Relaxed structures from a DFT study of Ru on Al's site at the intrinsic stacking fault on (111) in Al (Fm-3m)

They can include metastable forms, forms that only their symmetry keeps from distorting, and reference structures, such as a clean host or a free molecule. Many lattices were held, and may come from another functional. Learned potentials proposed many of the starting structures, and made any amorphous part.

A periodic cell with the fault and a point defect at one site (131 Al and 1 Ru atoms), relaxed in r2SCAN:
132
Lattice="8.4618 -4.8854 0 0 9.7708 0 0 0 25.3872" pbc="T T T"
Al 5.641 -3.255 2.29
Al 8.459 -3.255 2.29
Al 4.235 -0.817 2.291
Al 7.05 -0.815 2.29
Al 2.823 1.63 2.29
Al 5.642 1.63 2.29
Al 1.41 4.076 2.291
Al 4.233 4.071 2.29
Al 7.047 4.069 2.291
Al 0.001 6.513 2.29
Al 2.819 6.513 2.29
Al 1.41 8.953 2.29
Al 2.825 -1.629 4.604
Al 5.641 -1.628 4.601
Al 1.41 0.814 4.621
Al 4.233 0.811 4.604
Al 7.051 0.814 4.591
Al 0.002 3.261 4.604
Al 2.819 3.261 4.604
Al 5.641 3.257 4.601
Al 8.458 3.257 4.604
Al 1.41 5.7 4.601
Al 4.231 5.7 4.591
Al 7.049 5.696 4.604
Al 7.056 -2.445 6.907
Al -0.001 0 6.946
Al 2.821 0 6.946
Al 5.648 -0.002 6.909
Al 8.46 0.007 6.909
Al 1.41 2.444 6.946
Al 4.226 2.44 6.907
Al 7.046 2.438 6.909
Al 2.822 4.892 6.909
Al 5.635 4.883 6.909
Al 1.41 7.333 6.907
Al 4.236 7.323 6.909
Al 5.675 -3.277 9.221
Al 4.278 -0.841 9.196
Al 7.085 -0.833 9.221
Al 5.608 1.609 9.221
Al 7.004 4.044 9.196
Al 1.41 4.125 9.196
Al 4.197 4.052 9.221
Al 0 6.553 9.221
Al 2.821 6.553 9.221
Al 1.41 -0.779 9.275
Al 0.031 1.611 9.275
Al 2.79 1.611 9.275
Al 7.114 -4.098 11.507
Al 2.812 -1.561 11.507
Al 5.644 -1.63 11.504
Ru 1.41 0.814 11.486
Al 4.168 0.788 11.507
Al 7.051 0.814 11.51
Al 0.055 3.216 11.507
Al 2.766 3.216 11.507
Al 5.638 3.255 11.504
Al 1.41 5.703 11.504
Al 4.231 5.7 11.51
Al 0.008 8.21 11.507
Al 1.41 -0.782 13.762
Al 4.275 -0.84 13.835
Al 7.08 -0.829 13.798
Al 0.028 1.612 13.762
Al 2.793 1.612 13.762
Al 5.614 1.611 13.798
Al 8.46 1.661 13.798
Al 7.007 4.046 13.835
Al 1.41 4.122 13.835
Al 4.202 4.057 13.798
Al 2.823 6.546 13.798
Al 5.668 6.496 13.798
Al 7.052 -4.072 16.124
Al 2.821 -1.628 16.124
Al 5.65 -1.633 16.122
Al 1.41 0.814 16.102
Al 4.23 0.814 16.124
Al 7.051 0.814 16.112
Al 0.001 3.257 16.124
Al 2.82 3.257 16.124
Al 5.633 3.252 16.122
Al 1.41 5.71 16.122
Al 4.231 5.7 16.112
Al 0 8.143 16.124
Al 4.232 -2.444 18.427
Al 7.049 -2.441 18.434
Al 2.823 -0.002 18.424
Al 5.643 0 18.427
Al 1.41 2.446 18.424
Al 4.233 2.444 18.434
Al 7.05 2.442 18.427
Al 0 4.887 18.427
Al 2.821 4.887 18.427
Al 5.64 4.885 18.427
Al 8.459 4.884 18.424
Al 1.41 7.325 18.434
Al 5.64 -3.256 20.744
Al 8.457 -3.254 20.745
Al 4.232 -0.815 20.743
Al 7.05 -0.814 20.744
Al 2.825 1.631 20.745
Al 5.642 1.63 20.744
Al 1.41 4.072 20.743
Al 4.233 4.072 20.744
Al 7.051 4.071 20.743
Al 0 6.512 20.744
Al 2.82 6.512 20.744
Al 1.41 8.951 20.745
Al 5.639 -1.627 23.053
Al 8.459 -1.623 23.052
Al 1.41 0.814 23.059
Al 4.237 0.814 23.052
Al 7.051 0.814 23.054
Al 2.823 3.262 23.052
Al 5.643 3.258 23.053
Al 8.459 3.252 23.052
Al 1.41 5.697 23.053
Al 4.231 5.7 23.054
Al 7.046 5.699 23.052
Al 2.824 8.137 23.052
Al 4.231 -2.441 25.368
Al 7.052 -2.443 25.365
Al 2.825 -0.002 25.365
Al 5.64 -0.001 25.368
Al 1.41 2.447 25.365
Al 4.23 2.442 25.365
Al 7.051 2.445 25.368
Al 0.002 4.885 25.368
Al 2.819 4.885 25.368
Al 5.643 4.884 25.368
Al 8.458 4.883 25.365
Al 1.41 7.329 25.365

A periodic cell with the fault and a point defect at one site (131 Al and 1 Ru atoms), relaxed in r2SCAN:
132
Lattice="8.4618 -4.8854 0 0 9.7708 0 0 0 25.3872" pbc="T T T"
Al 5.641 -3.257 2.286
Al 8.46 -3.261 2.298
Al 4.235 -0.814 2.298
Al 7.053 -0.815 2.294
Al 2.821 1.628 2.315
Al 5.643 1.625 2.298
Al 1.412 4.075 2.298
Al 4.229 4.075 2.298
Al 7.05 4.07 2.294
Al 0 6.514 2.286
Al 2.821 6.516 2.294
Al 1.406 8.956 2.298
Al 2.821 -1.62 4.597
Al 5.649 -1.632 4.601
Al 1.409 0.813 4.637
Al 4.232 0.813 4.637
Al 7.059 0.81 4.601
Al 0.007 3.253 4.597
Al 2.821 3.259 4.637
Al 5.634 3.253 4.597
Al 8.454 3.253 4.601
Al 1.411 5.708 4.601
Al 4.231 5.708 4.601
Al 7.044 5.695 4.601
Al 7.085 -2.461 6.916
Al 4.23 -2.405 6.916
Al 5.682 -0.023 6.902
Al 7.018 2.425 6.916
Al 0.032 4.866 6.916
Al 2.821 4.932 6.902
Al 5.609 4.866 6.916
Al 8.421 4.862 6.902
Al 1.411 7.366 6.916
Al 2.821 0.039 6.958
Al 1.444 2.423 6.958
Al 4.197 2.423 6.958
Al 5.641 -3.257 9.196
Al 1.443 -0.755 9.195
Al 4.198 -0.755 9.195
Al 7.054 -0.816 9.191
Al 0.068 1.627 9.195
Ru 2.821 1.628 9.174
Al 5.574 1.627 9.195
Al 1.445 4.013 9.195
Al 4.196 4.013 9.195
Al 7.049 4.07 9.191
Al 0 6.514 9.196
Al 2.821 6.517 9.191
Al 1.439 0.831 11.448
Al 4.202 0.831 11.448
Al 2.821 3.223 11.448
Al 7.079 -4.052 11.477
Al 5.611 -1.614 11.477
Al 8.416 -1.602 11.504
Al 7.024 0.833 11.477
Al 5.687 3.284 11.504
Al 1.408 5.666 11.477
Al 4.234 5.666 11.477
Al 2.821 8.089 11.504
Al 0.03 8.157 11.477
Al 5.641 -3.257 13.803
Al 1.414 -0.816 13.813
Al 4.227 -0.816 13.813
Al 7.043 -0.809 13.811
Al 0 1.632 13.813
Al 2.821 1.628 13.791
Al 5.641 1.632 13.813
Al 1.407 4.069 13.813
Al 4.234 4.069 13.813
Al 7.06 4.076 13.811
Al 0 6.514 13.803
Al 2.821 6.504 13.811
Al 7.05 -4.07 16.13
Al 5.641 -1.63 16.13
Al 8.457 -1.626 16.134
Al 1.407 0.812 16.126
Al 4.234 0.812 16.126
Al 7.053 0.815 16.13
Al 2.821 3.261 16.126
Al 5.646 3.259 16.134
Al 1.409 5.7 16.13
Al 4.232 5.7 16.13
Al 0 8.141 16.13
Al 2.821 8.137 16.134
Al 7.051 -2.44 18.436
Al 0 0 18.435
Al 2.821 -0.006 18.436
Al 5.641 0 18.435
Al 8.46 -0.001 18.436
Al 1.405 2.445 18.436
Al 4.236 2.445 18.436
Al 7.052 2.445 18.436
Al 2.821 4.885 18.435
Al 5.643 4.885 18.436
Al 1.412 7.327 18.436
Al 4.229 7.327 18.436
Al 5.641 -3.257 20.75
Al 8.457 -3.256 20.748
Al 4.233 -0.818 20.748
Al 7.05 -0.813 20.75
Al 5.646 1.629 20.748
Al 1.407 4.075 20.748
Al 4.234 4.075 20.748
Al 7.053 4.072 20.75
Al 0 6.514 20.75
Al 2.821 6.512 20.75
Al 1.409 8.952 20.748
Al 2.821 1.628 20.755
Al 7.053 -4.072 23.061
Al 2.821 -1.627 23.058
Al 5.641 -1.627 23.061
Al 1.407 0.812 23.059
Al 4.234 0.812 23.059
Al 7.05 0.814 23.061
Al 0.001 3.256 23.058
Al 2.821 3.261 23.059
Al 5.64 3.256 23.058
Al 1.412 5.699 23.061
Al 4.229 5.699 23.061
Al 0 8.144 23.061
Al 7.052 -2.441 25.372
Al 2.821 -0.002 25.371
Al 5.645 -0.002 25.374
Al 8.46 -0.001 25.372
Al 1.408 2.444 25.371
Al 4.233 2.444 25.371
Al 7.051 2.445 25.372
Al 2.821 4.89 25.374
Al 5.643 4.884 25.372
Al 8.458 4.883 25.374
Al 1.412 7.327 25.372
Al 4.229 7.327 25.372

A periodic cell with the fault and a point defect at one site (131 Al and 1 Ru atoms), relaxed in r2SCAN:
132
Lattice="8.4618 -4.8854 0 0 9.7708 0 0 0 25.3872" pbc="T T T"
Al 0 0 0.01
Al 5.648 -3.261 2.292
Al 1.413 -0.816 2.331
Al 4.239 -0.819 2.294
Al 7.051 -0.805 2.294
Al 0 1.632 2.331
Al 2.814 1.624 2.292
Al 5.633 1.624 2.294
Al 1.41 4.08 2.294
Al 4.223 4.067 2.294
Al 7.048 4.069 2.331
Al 0 6.522 2.292
Al 2.828 6.509 2.294
Al 7.084 -4.09 4.649
Al 2.865 -1.654 4.591
Al 5.675 -1.648 4.608
Al 1.378 0.796 4.649
Al 4.197 0.794 4.608
Al 7.051 0.853 4.608
Al 2.786 3.238 4.608
Al 5.597 3.232 4.591
Al 0 3.308 4.591
Al 1.411 5.739 4.608
Al 4.265 5.68 4.608
Al 0 8.18 4.649
Al 7.085 -2.503 6.892
Al 4.23 -2.442 6.895
Ru 0 0 6.858
Al 2.752 0.001 6.892
Al 5.641 0 6.895
Al 1.376 2.383 6.892
Al 4.232 2.443 6.895
Al 7.087 2.502 6.892
Al 0 4.884 6.895
Al 2.821 4.885 6.895
Al 5.71 4.886 6.892
Al 1.375 7.387 6.892
Al 1.375 -0.794 9.121
Al 0 1.588 9.121
Al 7.086 4.091 9.121
Al 5.601 -3.234 9.188
Al 7.051 -0.853 9.172
Al 4.197 -0.794 9.172
Al 5.675 1.648 9.172
Al 2.861 1.652 9.188
Al 1.411 4.032 9.172
Al 4.265 4.091 9.172
Al 0 6.468 9.188
Al 2.786 6.533 9.172
Al 7.047 -4.068 11.453
Al 2.813 -1.624 11.493
Al 5.639 -1.623 11.494
Al 1.415 0.817 11.453
Al 4.237 0.813 11.494
Al 7.047 0.809 11.494
Al 0 3.248 11.493
Al 2.823 3.263 11.494
Al 5.649 3.261 11.493
Al 1.414 5.695 11.494
Al 4.225 5.699 11.494
Al 0 8.137 11.453
Al 5.64 -3.256 13.822
Al 1.412 -0.815 13.809
Al 4.231 -0.814 13.824
Al 7.051 -0.814 13.824
Al 0 1.63 13.809
Al 2.822 1.629 13.822
Al 5.641 1.628 13.824
Al 1.411 4.071 13.824
Al 4.231 4.071 13.824
Al 7.05 4.07 13.809
Al 0 6.512 13.822
Al 2.821 6.514 13.824
Al 7.048 -4.069 16.136
Al 2.82 -1.628 16.136
Al 5.639 -1.629 16.138
Al 1.414 0.816 16.136
Al 4.231 0.816 16.138
Al 7.053 0.813 16.138
Al 0 3.256 16.136
Al 2.822 3.256 16.138
Al 5.642 3.257 16.136
Al 1.409 5.698 16.138
Al 4.231 5.701 16.138
Al 0 8.139 16.136
Al 4.23 -2.442 18.443
Al 7.049 -2.44 18.44
Al 0 0 18.446
Al 2.824 0.001 18.44
Al 5.641 0 18.443
Al 1.413 2.446 18.44
Al 4.232 2.443 18.443
Al 7.05 2.439 18.44
Al 0 4.884 18.443
Al 2.821 4.885 18.443
Al 5.637 4.886 18.44
Al 1.411 7.324 18.44
Al 5.642 -3.258 20.755
Al 1.414 -0.816 20.755
Al 4.229 -0.815 20.757
Al 7.053 -0.816 20.757
Al 0 1.633 20.755
Al 2.819 1.628 20.755
Al 5.642 1.63 20.757
Al 1.409 4.07 20.757
Al 4.233 4.071 20.757
Al 7.048 4.069 20.755
Al 0 6.515 20.755
Al 2.82 6.516 20.757
Al 7.049 -4.07 23.066
Al 2.824 -1.63 23.067
Al 5.64 -1.63 23.065
Al 1.412 0.815 23.066
Al 4.23 0.816 23.065
Al 7.053 0.814 23.065
Al 0 3.261 23.067
Al 2.822 3.256 23.065
Al 5.638 3.255 23.067
Al 1.409 5.699 23.065
Al 4.231 5.701 23.065
Al 0 8.14 23.066
Al 4.233 -2.444 25.376
Al 7.053 -2.44 25.38
Al 2.822 -0.003 25.38
Al 5.641 0 25.367
Al 1.408 2.446 25.38
Al 4.229 2.442 25.376
Al 7.048 2.443 25.38
Al 0 4.888 25.376
Al 2.821 4.885 25.367
Al 5.64 4.882 25.38
Al 1.414 7.328 25.38

A periodic cell with the fault and a point defect at one site (131 Al and 1 Ru atoms), relaxed in r2SCAN:
132
Lattice="8.4618 -4.8854 0 0 9.7708 0 0 0 25.3872" pbc="T T T"
Al 2.821 0.038 0.045
Al 1.443 2.424 0.045
Al 4.198 2.424 0.045
Al 5.641 -3.257 2.28
Al 1.443 -0.757 2.281
Al 4.198 -0.757 2.281
Al 7.052 -0.814 2.281
Al 0.067 1.628 2.281
Ru 2.821 1.628 2.284
Al 5.575 1.628 2.281
Al 1.444 4.014 2.281
Al 4.198 4.014 2.281
Al 7.051 4.071 2.281
Al 0 6.514 2.28
Al 2.821 6.514 2.281
Al 1.441 0.832 4.517
Al 4.2 0.832 4.517
Al 2.821 3.221 4.517
Al 7.084 -4.053 4.563
Al 5.609 -1.609 4.563
Al 8.421 -1.605 4.579
Al 7.019 0.833 4.563
Al 5.682 3.281 4.579
Al 1.411 5.662 4.563
Al 4.23 5.662 4.563
Al 2.821 8.095 4.579
Al 0.032 8.162 4.563
Al 2.821 -0.004 6.841
Al 1.407 2.445 6.841
Al 4.234 2.445 6.841
Al 7.045 -2.439 6.879
Al 0.006 0.003 6.882
Al 5.636 0.003 6.882
Al 8.455 0.004 6.879
Al 7.058 2.447 6.879
Al 2.821 4.879 6.882
Al 5.648 4.889 6.879
Al 1.41 7.32 6.879
Al 4.231 7.32 6.879
Al 5.641 -3.257 9.186
Al 8.46 -3.255 9.176
Al 4.23 -0.817 9.176
Al 7.049 -0.813 9.179
Al 2.821 1.628 9.161
Al 5.643 1.631 9.176
Al 1.407 4.072 9.176
Al 4.234 4.072 9.176
Al 7.053 4.072 9.179
Al 0 6.514 9.186
Al 2.821 6.512 9.179
Al 1.411 8.954 9.176
Al 5.643 -1.627 11.496
Al 8.46 -1.628 11.497
Al 1.406 0.812 11.496
Al 4.235 0.812 11.496
Al 7.051 0.812 11.496
Al 2.821 3.262 11.496
Al 5.643 3.258 11.497
Al 8.46 3.259 11.496
Al 1.413 5.7 11.496
Al 4.228 5.7 11.496
Al 7.052 5.697 11.496
Al 2.821 8.141 11.497
Al 5.641 -3.257 13.828
Al 8.458 -3.256 13.828
Al 4.232 -0.818 13.828
Al 7.053 -0.815 13.828
Al 2.821 1.628 13.836
Al 5.645 1.629 13.828
Al 1.408 4.074 13.828
Al 4.233 4.074 13.828
Al 7.05 4.07 13.828
Al 0 6.514 13.828
Al 2.821 6.516 13.828
Al 1.409 8.953 13.828
Al 2.821 -1.627 16.147
Al 5.642 -1.627 16.149
Al 1.407 0.812 16.148
Al 4.234 0.812 16.148
Al 7.051 0.813 16.149
Al 0.001 3.256 16.147
Al 2.821 3.261 16.148
Al 5.64 3.256 16.147
Al 8.461 3.258 16.149
Al 1.412 5.7 16.149
Al 4.229 5.7 16.149
Al 7.052 5.698 16.149
Al 7.052 -2.441 18.454
Al 2.821 -0.003 18.454
Al 5.646 -0.003 18.455
Al 8.461 -0.001 18.454
Al 1.408 2.444 18.454
Al 4.234 2.444 18.454
Al 7.051 2.444 18.454
Al 2.821 4.891 18.455
Al 5.642 4.884 18.454
Al 8.457 4.883 18.455
Al 1.412 7.328 18.454
Al 4.229 7.328 18.454
Al 5.641 -3.257 20.757
Al 8.46 -3.261 20.77
Al 4.235 -0.814 20.77
Al 7.053 -0.815 20.767
Al 2.821 1.628 20.787
Al 5.643 1.625 20.77
Al 1.413 4.074 20.77
Al 4.228 4.074 20.77
Al 7.05 4.07 20.767
Al 0 6.514 20.757
Al 2.821 6.515 20.767
Al 1.406 8.957 20.77
Al 2.821 -1.622 23.068
Al 5.648 -1.633 23.07
Al 1.408 0.813 23.111
Al 4.234 0.813 23.111
Al 7.059 0.81 23.07
Al 0.006 3.253 23.068
Al 2.821 3.26 23.111
Al 5.635 3.253 23.068
Al 8.455 3.253 23.07
Al 1.41 5.708 23.07
Al 4.231 5.708 23.07
Al 7.044 5.696 23.07
Al 7.084 -2.461 25.384
Al 4.231 -2.405 25.384
Al 5.683 -0.024 25.369
Al 7.019 2.424 25.384
Al 0.033 4.866 25.384
Al 2.821 4.934 25.369
Al 5.609 4.866 25.384
Al 8.42 4.861 25.369
Al 1.411 7.366 25.384

A periodic cell with the fault and a point defect at one site (131 Al and 1 Ru atoms), relaxed in r2SCAN:
132
Lattice="8.4618 -4.8854 0 0 9.7708 0 0 0 25.3872" pbc="T T T"
Al 1.378 -0.795 2.212
Al 0 1.591 2.212
Al 7.084 4.09 2.212
Al 5.6 -3.233 2.275
Al 7.052 -0.852 2.259
Al 4.198 -0.796 2.259
Al 5.673 1.648 2.259
Al 2.862 1.652 2.275
Al 1.41 4.034 2.259
Al 4.264 4.089 2.259
Al 0 6.466 2.275
Al 2.788 6.533 2.259
Al 7.049 -4.07 4.53
Al 1.413 0.816 4.53
Al 0 8.14 4.53
Al 2.814 -1.625 4.573
Al 5.634 -1.625 4.572
Al 4.238 0.819 4.572
Al 7.052 0.806 4.572
Al 0 3.25 4.573
Al 2.828 3.261 4.572
Al 5.647 3.261 4.573
Al 1.41 5.691 4.572
Al 4.224 5.704 4.572
Al 4.229 -2.442 6.879
Al 7.048 -2.442 6.876
Al 0 0 6.858
Al 2.823 0.003 6.876
Al 5.641 0 6.888
Al 1.414 2.444 6.876
Al 4.233 2.444 6.879
Al 7.052 2.439 6.876
Al 0 4.883 6.879
Al 2.821 4.885 6.888
Al 5.638 4.888 6.876
Al 1.41 7.324 6.876
Al 5.637 -3.254 9.183
Al 1.414 -0.817 9.183
Al 4.231 -0.816 9.184
Al 7.053 -0.813 9.184
Al 0 1.633 9.183
Al 2.825 1.631 9.183
Al 5.64 1.629 9.184
Al 1.409 4.072 9.184
Al 4.23 4.07 9.184
Al 7.047 4.069 9.183
Al 0 6.509 9.183
Al 2.822 6.514 9.184
Al 7.049 -4.069 11.503
Al 2.821 -1.629 11.503
Al 5.641 -1.629 11.502
Al 1.413 0.816 11.503
Al 4.231 0.815 11.502
Al 7.052 0.814 11.502
Al 0 3.258 11.503
Al 2.821 3.256 11.502
Al 5.64 3.257 11.503
Al 1.409 5.7 11.502
Al 4.231 5.7 11.502
Al 0 8.139 11.503
Al 5.64 -3.257 13.835
Al 1.413 -0.816 13.835
Al 4.231 -0.815 13.836
Al 7.052 -0.814 13.836
Al 0 1.632 13.835
Al 2.821 1.629 13.835
Al 5.641 1.629 13.836
Al 1.409 4.071 13.836
Al 4.231 4.07 13.836
Al 7.049 4.069 13.835
Al 0 6.513 13.835
Al 2.821 6.515 13.836
Al 7.047 -4.069 16.155
Al 2.825 -1.631 16.155
Al 5.64 -1.629 16.154
Al 1.414 0.817 16.155
Al 4.231 0.816 16.154
Al 7.053 0.813 16.154
Al 0 3.262 16.155
Al 2.822 3.257 16.154
Al 5.637 3.254 16.155
Al 1.409 5.698 16.154
Al 4.23 5.701 16.154
Al 0 8.138 16.155
Al 4.233 -2.444 18.459
Al 7.052 -2.439 18.462
Al 0 0 18.48
Al 2.823 -0.003 18.462
Al 5.641 0 18.45
Al 1.41 2.446 18.462
Al 4.229 2.442 18.459
Al 7.048 2.442 18.462
Al 0 4.887 18.459
Al 2.821 4.885 18.45
Al 5.638 4.883 18.462
Al 1.414 7.327 18.462
Al 5.647 -3.261 20.765
Al 1.413 -0.816 20.808
Al 4.238 -0.819 20.766
Al 7.052 -0.806 20.766
Al 0 1.631 20.808
Al 2.814 1.625 20.765
Al 5.634 1.625 20.766
Al 1.41 4.08 20.766
Al 4.224 4.067 20.766
Al 7.049 4.07 20.808
Al 0 6.521 20.765
Al 2.828 6.51 20.766
Al 7.084 -4.09 23.126
Al 2.862 -1.652 23.063
Al 5.673 -1.648 23.079
Al 1.378 0.795 23.126
Al 4.198 0.796 23.079
Al 7.052 0.852 23.079
Al 2.788 3.238 23.079
Al 5.6 3.233 23.063
Al 0 3.304 23.063
Al 1.41 5.737 23.079
Al 4.264 5.681 23.079
Al 0 8.18 23.126
Al 7.085 -2.501 25.363
Al 4.231 -2.443 25.363
Ru 0 0 25.363
Al 2.754 0 25.363
Al 5.641 0 25.363
Al 1.377 2.385 25.363
Al 4.231 2.443 25.363
Al 7.085 2.501 25.363
Al 0 4.885 25.363
Al 2.821 4.885 25.363
Al 5.708 4.885 25.363
Al 1.377 7.386 25.363
